Relaxed structures: P4/nmm BaZrN2(001) on P42/nmc HfO2(001)

4 cells of BaZrN2(001) on 5 of HfO2(001), with [010] along [120]; the film is strained by −4.3% and −4.3% in the plane and +5.5% along its normal. The learned potential PET-MAD placed the film on the substrate, for up to three pairs of terminations. DFT then relaxed up to 6 Å on each side of the interface, with the rest of the substrate held and the rest of the film rigid, and the same atoms of each slab alone.

The interface (24 Ba, 35 Hf, 48 N, 70 O and 24 Zr atoms), relaxed in r2SCAN+rVV10:
201
Lattice="3.5642 7.1284 0 -7.1284 3.5642 0 0 0 60.48" pbc="T T F"
O -5.373 3.572 7.925
O -1.809 3.572 7.925
O 1.755 3.572 7.925
O -1.809 7.136 7.925
O 1.755 7.136 7.925
Hf -1.805 1.789 8.869
Hf -5.369 5.354 8.869
Hf -1.805 5.354 8.869
Hf 1.76 5.354 8.869
Hf -1.805 8.918 8.869
O -0.022 1.791 9.802
O -3.586 5.355 9.802
O -0.022 5.355 9.802
O -3.586 8.92 9.802
O -0.022 8.92 9.802
O -5.367 3.571 10.534
O -1.803 3.571 10.534
O 1.761 3.571 10.534
O -1.803 7.135 10.534
O 1.761 7.135 10.534
Hf -3.588 3.565 11.507
Hf -0.024 3.565 11.507
Hf -3.588 7.129 11.507
Hf -0.024 7.129 11.507
Hf 3.541 7.129 11.507
O -0.004 1.783 12.505
O -3.569 5.347 12.505
O -0.004 5.347 12.505
O -3.569 8.911 12.505
O -0.004 8.911 12.505
O -5.345 3.564 13.103
O -1.78 3.564 13.103
O -5.345 7.129 13.103
O -1.78 7.129 13.103
O 1.784 7.129 13.103
Hf -1.782 1.782 14.117
Hf -5.346 5.346 14.117
Hf -1.782 5.346 14.117
Hf 1.782 5.346 14.117
Hf -1.782 8.911 14.117
O -3.564 1.782 15.155
O 0 1.782 15.155
O -3.564 5.346 15.155
O 0 5.346 15.155
O -3.564 8.911 15.155
O -5.346 3.564 15.655
O -1.782 3.564 15.655
O 1.782 3.564 15.655
O -1.782 7.128 15.655
O 1.782 7.128 15.655
Hf 0 0 16.693
Hf -3.564 3.564 16.693
Hf 0 3.564 16.693
Hf -3.564 7.128 16.693
Hf 0 7.128 16.693
O -3.564 1.782 17.731
O 0 1.782 17.731
O -3.564 5.346 17.731
O 0 5.346 17.731
O -3.564 8.911 17.731
O -5.346 3.564 18.231
O -1.782 3.564 18.231
O 1.782 3.564 18.231
O -1.782 7.128 18.231
O 1.782 7.128 18.231
Hf -1.782 1.782 19.269
Hf -5.346 5.346 19.269
Hf -1.782 5.346 19.269
Hf 1.782 5.346 19.269
Hf -1.782 8.911 19.269
O -3.563 1.782 20.283
O -0.001 1.789 20.29
O -3.567 5.36 20.285
O -0.001 5.353 20.279
O -3.565 8.916 20.281
O -5.359 3.582 20.862
O -1.796 3.573 20.868
O 1.767 3.568 20.869
O -1.797 7.136 20.864
O 1.768 7.141 20.877
Hf 0.003 0.038 21.867
Hf -3.566 3.579 21.874
Hf -0.002 3.556 21.871
Hf -3.566 7.134 21.87
Hf -0.007 7.162 21.875
O -0.159 5.349 22.836
O -3.695 5.354 22.849
O -3.743 8.937 22.835
O -0.227 8.939 22.832
O -0.21 1.794 22.851
O -1.974 7.146 23.549
O 1.619 3.541 23.564
O -5.541 3.617 23.564
O -1.99 3.552 23.575
O 1.529 7.175 23.593
Hf -1.87 5.351 24.459
Hf 1.636 5.358 24.454
Hf -1.968 8.943 24.459
Hf -1.927 1.807 24.561
Hf -5.438 5.357 24.558
O -0.121 5.234 25.447
O -3.744 9.044 25.441
O -0.123 1.8 25.479
O -3.623 5.383 25.473
O -0.216 8.924 25.457
Ba 0.582 3.659 28.089
Ba 2.773 7.013 28.09
Ba -2.949 5.426 28.246
Ba -0.819 8.821 28.244
N -1.868 2.68 28.678
N -5.465 4.441 28.679
N -0.073 6.234 28.738
N -3.674 8.011 28.738
Zr -1.871 2.665 30.693
Zr -5.459 4.452 30.694
Zr -0.087 6.227 30.729
Zr -3.675 8.018 30.729
N -0.1 1.777 31.538
N -3.664 3.559 31.502
N -0.991 4.439 31.544
N -4.556 6.22 31.54
N 0.792 8.026 31.541
N -2.773 9.807 31.547
N 1.682 5.341 31.591
N -1.882 7.123 31.555
Zr 0.791 3.552 32.341
Zr -2.774 5.335 32.333
Zr 2.574 7.13 32.341
Zr -0.99 8.911 32.334
N 0.791 3.558 34.365
N -2.773 5.34 34.365
N 2.573 7.122 34.365
N -0.991 8.904 34.365
Ba -1.882 2.669 34.651
Ba -5.447 4.451 34.651
Ba -0.1 6.233 34.651
Ba -3.664 8.015 34.651
Ba 0.79 3.56 37.25
Ba -2.774 5.342 37.25
Ba 2.572 7.124 37.25
Ba -0.992 8.906 37.25
N -1.883 2.664 37.536
N -5.447 4.446 37.536
N -0.101 6.229 37.536
N -3.665 8.011 37.536
Zr -1.882 2.665 39.554
Zr -5.446 4.447 39.554
Zr -0.1 6.229 39.554
Zr -3.664 8.011 39.554
N -0.1 1.773 40.36
N -3.664 3.556 40.36
N -0.991 4.447 40.359
N 1.682 5.338 40.36
N -4.555 6.229 40.359
N -1.882 7.12 40.36
N 0.791 8.011 40.359
N -2.773 9.793 40.359
Zr 0.79 3.557 41.168
Zr -2.774 5.339 41.168
Zr 2.573 7.121 41.168
Zr -0.992 8.903 41.168
N 0.791 3.558 43.184
N -2.773 5.34 43.184
N 2.573 7.122 43.184
N -0.991 8.904 43.184
Ba -1.882 2.669 43.471
Ba -5.447 4.451 43.471
Ba -0.1 6.233 43.471
Ba -3.664 8.015 43.471
Ba 0.79 3.56 46.07
Ba -2.774 5.342 46.07
Ba 2.572 7.124 46.07
Ba -0.992 8.906 46.07
N -1.883 2.664 46.355
N -5.447 4.446 46.355
N -0.101 6.229 46.355
N -3.665 8.011 46.355
Zr -1.88 2.664 48.375
Zr -5.445 4.447 48.375
Zr -0.098 6.229 48.375
Zr -3.663 8.011 48.375
N -0.098 1.771 49.164
N -3.662 3.553 49.164
N -0.988 4.444 49.165
N 1.684 5.335 49.164
N -4.553 6.226 49.165
N -1.88 7.117 49.164
N 0.794 8.008 49.165
N -2.77 9.79 49.165
Zr 0.793 3.555 49.986
Zr -2.772 5.337 49.986
Zr 2.575 7.119 49.986
Zr -0.99 8.901 49.986
N 0.792 3.549 51.991
N -2.773 5.331 51.991
N 2.574 7.114 51.991
N -0.991 8.896 51.991
Ba -1.877 2.671 52.502
Ba -5.441 4.453 52.502
Ba -0.095 6.235 52.502
Ba -3.659 8.017 52.502

The strained slab of P4/nmm BaZrN2(001) alone (24 Ba, 48 N and 24 Zr atoms), relaxed in r2SCAN+rVV10:
96
Lattice="3.5642 7.1284 0 -7.1284 3.5642 0 0 0 38.4" pbc="T T F"
Ba 0.787 3.564 7.171
Ba -2.778 5.345 7.171
Ba 2.57 7.127 7.171
Ba -0.994 8.909 7.171
N -1.889 2.669 7.561
N -5.453 4.451 7.561
N -0.106 6.233 7.561
N -3.671 8.015 7.561
Zr -1.888 2.67 9.57
Zr -5.452 4.452 9.57
Zr -0.106 6.234 9.57
Zr -3.67 8.017 9.57
N -0.106 1.779 10.381
N -3.67 3.561 10.381
N -0.997 4.452 10.381
N 1.676 5.343 10.381
N -4.561 6.234 10.381
N -1.888 7.125 10.381
N 0.785 8.017 10.381
N -2.779 9.799 10.381
Zr 0.785 3.561 11.186
Zr -2.779 5.343 11.186
Zr 2.567 7.126 11.186
Zr -0.997 8.908 11.186
N 0.785 3.561 13.206
N -2.78 5.343 13.206
N 2.567 7.125 13.206
N -0.997 8.907 13.206
Ba -1.889 2.672 13.492
Ba -5.453 4.454 13.492
Ba -0.106 6.236 13.492
Ba -3.671 8.018 13.492
Ba 0.784 3.563 16.091
Ba -2.781 5.345 16.091
Ba 2.566 7.127 16.091
Ba -0.998 8.909 16.091
N -1.889 2.667 16.376
N -5.453 4.449 16.376
N -0.107 6.231 16.376
N -3.671 8.014 16.376
Zr -1.888 2.668 18.394
Zr -5.452 4.45 18.394
Zr -0.106 6.232 18.394
Zr -3.67 8.014 18.394
N -0.106 1.776 19.201
N -3.67 3.559 19.201
N -0.997 4.45 19.2
N 1.676 5.341 19.201
N -4.561 6.232 19.2
N -1.888 7.123 19.201
N 0.785 8.014 19.2
N -2.779 9.796 19.2
Zr 0.784 3.559 20.008
Zr -2.78 5.342 20.008
Zr 2.567 7.124 20.008
Zr -0.998 8.906 20.008
N 0.785 3.561 22.025
N -2.78 5.343 22.025
N 2.567 7.125 22.025
N -0.997 8.907 22.025
Ba -1.889 2.672 22.311
Ba -5.453 4.454 22.311
Ba -0.106 6.236 22.311
Ba -3.671 8.018 22.311
Ba 0.784 3.563 24.91
Ba -2.781 5.345 24.91
Ba 2.566 7.127 24.91
Ba -0.998 8.909 24.91
N -1.889 2.667 25.195
N -5.453 4.449 25.195
N -0.107 6.231 25.195
N -3.671 8.014 25.195
Zr -1.887 2.667 27.215
Zr -5.451 4.449 27.215
Zr -0.104 6.232 27.215
Zr -3.669 8.014 27.215
N -0.104 1.774 28.004
N -3.668 3.556 28.004
N -0.994 4.447 28.005
N 1.678 5.338 28.004
N -4.559 6.229 28.005
N -1.886 7.12 28.004
N 0.788 8.011 28.005
N -2.776 9.793 28.005
Zr 0.786 3.558 28.827
Zr -2.778 5.34 28.827
Zr 2.569 7.122 28.827
Zr -0.996 8.904 28.827
N 0.785 3.552 30.831
N -2.779 5.334 30.831
N 2.568 7.117 30.831
N -0.997 8.899 30.831
Ba -1.883 2.674 31.343
Ba -5.447 4.456 31.343
Ba -0.101 6.238 31.343
Ba -3.665 8.02 31.343
